Relaxed surfaces of As2Se2S (C2/m)

Miller indices refer to the conventional cell with roughly a = 13.6 Å, b = 3.7 Å, c = 9.2 Å, beta = 96.0°. A slab's termination, or an adsorbate's site, needn't be the most stable one. Unless it was free, the lattice is the bulk crystal's, which may come from another functional.

A (100) slab (8 As, 4 S and 8 Se atoms), relaxed in r2SCAN+rVV10:
20
Lattice="3.6934 0 0 0 9.2405 0 0 0 26.6085" pbc="T T F"
Se 0 5.983 6.962
As 1.847 4.738 8.141
Se 1.847 9.144 8.234
As 0 7.626 9.207
S 0 2.803 9.685
S 1.847 5.865 10.08
As 1.847 1.071 10.564
Se 0 8.78 11.53
As 0 3.962 11.607
Se 1.847 2.703 12.799
Se 1.847 6.537 13.81
As 0 5.278 15.001
Se 0 0.461 15.079
As 1.847 8.169 16.044
S 1.847 3.376 16.528
S 0 6.437 16.924
As 0 1.615 17.402
Se 1.847 0.096 18.374
As 1.847 4.503 18.468
Se 0 3.257 19.646

A (401) slab (16 As, 8 S and 16 Se atoms), relaxed in r2SCAN+rVV10:
40
Lattice="3.6934 0 0 -1.8467 20.2258 0 0 0 26.7948" pbc="T T F"
Se 0 3.445 6.952
Se 1.847 6.877 7.074
S 0 10.113 7.483
As 1.847 2.697 8.483
As 0 5.777 8.529
As 1.847 8.744 8.806
As 0 11.74 8.964
S 1.847 4.428 9.925
Se 1.847 15.023 10.105
Se 0 18.42 10.224
Se 0 7.639 10.287
Se 1.847 11.011 10.5
S 0 1.413 10.608
As 0 14.237 11.641
As 1.847 17.322 11.657
As 1.847 0.083 12.015
As 0 3.151 12.029
S 0 15.965 13.076
Se 1.847 6.325 13.22
Se 0 9.718 13.346
Se 1.847 19.204 13.449
Se 1.847 2.371 13.574
S 1.847 12.956 13.719
As 0 5.544 14.766
As 1.847 8.612 14.78
As 0 11.599 15.138
As 1.847 14.684 15.154
S 0 7.283 16.186
Se 0 17.91 16.295
Se 0 1.056 16.508
Se 1.847 10.501 16.571
Se 0 13.898 16.69
S 1.847 4.268 16.87
As 1.847 17.182 17.831
As 0 20.177 17.989
As 0 2.919 18.266
As 1.847 5.999 18.312
S 1.847 18.808 19.312
Se 1.847 1.818 19.72
Se 0 5.25 19.843

A (201) slab (12 As, 6 S and 12 Se atoms), relaxed in r2SCAN+rVV10:
30
Lattice="3.6934 0 0 -1.8467 11.9468 0 0 0 28.3309" pbc="T T F"
S -0.015 0.256 6.964
Se -0.015 8.964 7.407
As -0.017 2.206 7.983
Se 1.831 5.639 8.168
As -0.015 11.224 8.598
As 1.833 8.285 9.095
Se 1.829 1.889 9.653
As -0.016 5.297 9.847
Se 1.833 10.543 10.312
S -0.017 7.336 10.795
S 1.849 4.606 12.226
Se -0.001 1.385 12.717
As 1.847 6.65 13.167
Se 0.001 10.026 13.475
As -0.001 3.674 13.933
As 1.848 0.699 14.397
Se -0.001 6.294 14.856
As 1.846 9.67 15.164
Se 1.848 2.988 15.613
S 1.845 11.713 16.105
S 0.017 8.983 17.536
Se 1.86 5.777 18.019
As 0.016 11.023 18.484
Se 0.018 2.484 18.678
As 1.861 8.035 19.235
As 0.015 5.096 19.733
Se 1.862 10.681 20.163
As 1.864 2.167 20.348
Se 0.015 7.355 20.924
S 1.862 4.116 21.366

A (40-1) slab (16 As, 8 S and 16 Se atoms), relaxed in r2SCAN+rVV10:
40
Lattice="3.6934 0 0 1.8467 19.1911 0 0 0 31.3772" pbc="T T F"
Se 3.695 7.92 6.932
As 1.848 6.377 7.622
Se 1.848 10.341 9.29
As 3.694 8.548 9.697
S 1.848 6.628 9.802
Se 3.693 16.494 10.231
As 1.846 14.918 10.893
S 3.694 12.524 11.657
As 1.849 10.616 11.845
Se 3.693 8.823 12.226
Se 1.848 18.998 12.569
As 3.692 17.222 12.936
S 1.847 15.273 13.109
Se 1.847 5.951 13.54
As 3.695 12.921 13.875
As 3.693 4.366 14.197
Se 1.847 11.335 14.549
S 1.845 1.977 14.963
As 3.695 0.055 15.147
Se 3.692 17.459 15.502
Se 3.695 8.44 15.875
As 1.845 6.652 16.231
S 3.695 4.73 16.414
Se 1.846 14.563 16.828
As 1.847 2.342 17.181
As 3.691 12.977 17.503
Se 3.693 0.757 17.837
S 1.846 10.626 18.268
As 3.694 8.676 18.442
Se 1.845 6.901 18.808
Se 3.694 17.076 19.152
As 1.845 15.283 19.532
S 3.693 13.375 19.721
As 1.847 10.981 20.485
Se 3.694 9.405 21.146
S 3.692 0.079 21.575
As 3.692 17.351 21.68
Se 1.845 15.557 22.088
As 3.692 0.33 23.755
Se 3.692 17.979 24.446

A (101) slab (12 As, 6 S and 12 Se atoms), relaxed in r2SCAN+rVV10:
30
Lattice="3.6934 0 0 0 17.1568 0 0 0 26.4213" pbc="T T F"
S 0 15.956 6.886
As 0 0.972 7.252
Se 1.847 13.019 8.328
As 1.847 15.534 8.733
Se 1.847 1.197 8.928
Se 0 10.095 10.105
As 0 12.916 10.152
Se 0 15.428 10.576
S 1.847 4.633 10.653
As 1.847 6.806 11.044
As 1.847 10.322 11.801
Se 0 1.701 12.079
S 1.847 12.547 12.057
As 0 4.189 12.491
Se 0 7.021 12.724
Se 1.847 15.928 13.698
As 1.847 1.603 13.93
Se 1.847 4.092 14.343
S 0 10.403 14.365
As 0 12.628 14.62
As 0 16.143 15.377
S 0 1.159 15.769
Se 1.847 7.521 15.845
As 1.847 10.034 16.269
Se 1.847 12.854 16.316
Se 0 4.596 17.494
As 0 7.416 17.689
Se 0 9.93 18.094
As 1.847 4.821 19.169
S 1.847 6.993 19.536

A (20-1) slab (12 As, 6 S and 12 Se atoms), relaxed in r2SCAN+rVV10:
30
Lattice="3.6934 0 0 1.8467 11.0605 0 0 0 33.6074" pbc="T T F"
Se 3.695 8.719 6.938
As 1.848 7.041 7.138
S 1.848 6.628 9.293
As 3.695 8.489 9.77
Se 1.848 10.323 9.92
Se 3.695 7.988 12.261
As 1.848 9.815 12.437
Se 1.848 4.85 12.664
S 1.849 0.627 12.83
As 3.693 3.142 12.811
S 3.693 2.81 15.033
As 1.849 0.34 15.065
Se 1.847 9.687 15.233
As 1.847 4.718 15.442
Se 3.693 6.523 15.625
Se 1.847 4.194 17.983
As 3.693 5.999 18.166
Se 3.693 1.03 18.374
As 3.691 10.377 18.543
S 1.847 7.907 18.574
As 1.847 7.574 20.796
S 3.691 10.09 20.778
Se 3.692 5.866 20.943
As 3.692 0.902 21.17
Se 1.845 2.729 21.347
Se 3.692 0.394 23.687
As 1.845 2.228 23.837
S 3.693 4.089 24.314
As 3.692 3.675 26.469
Se 1.846 1.998 26.669
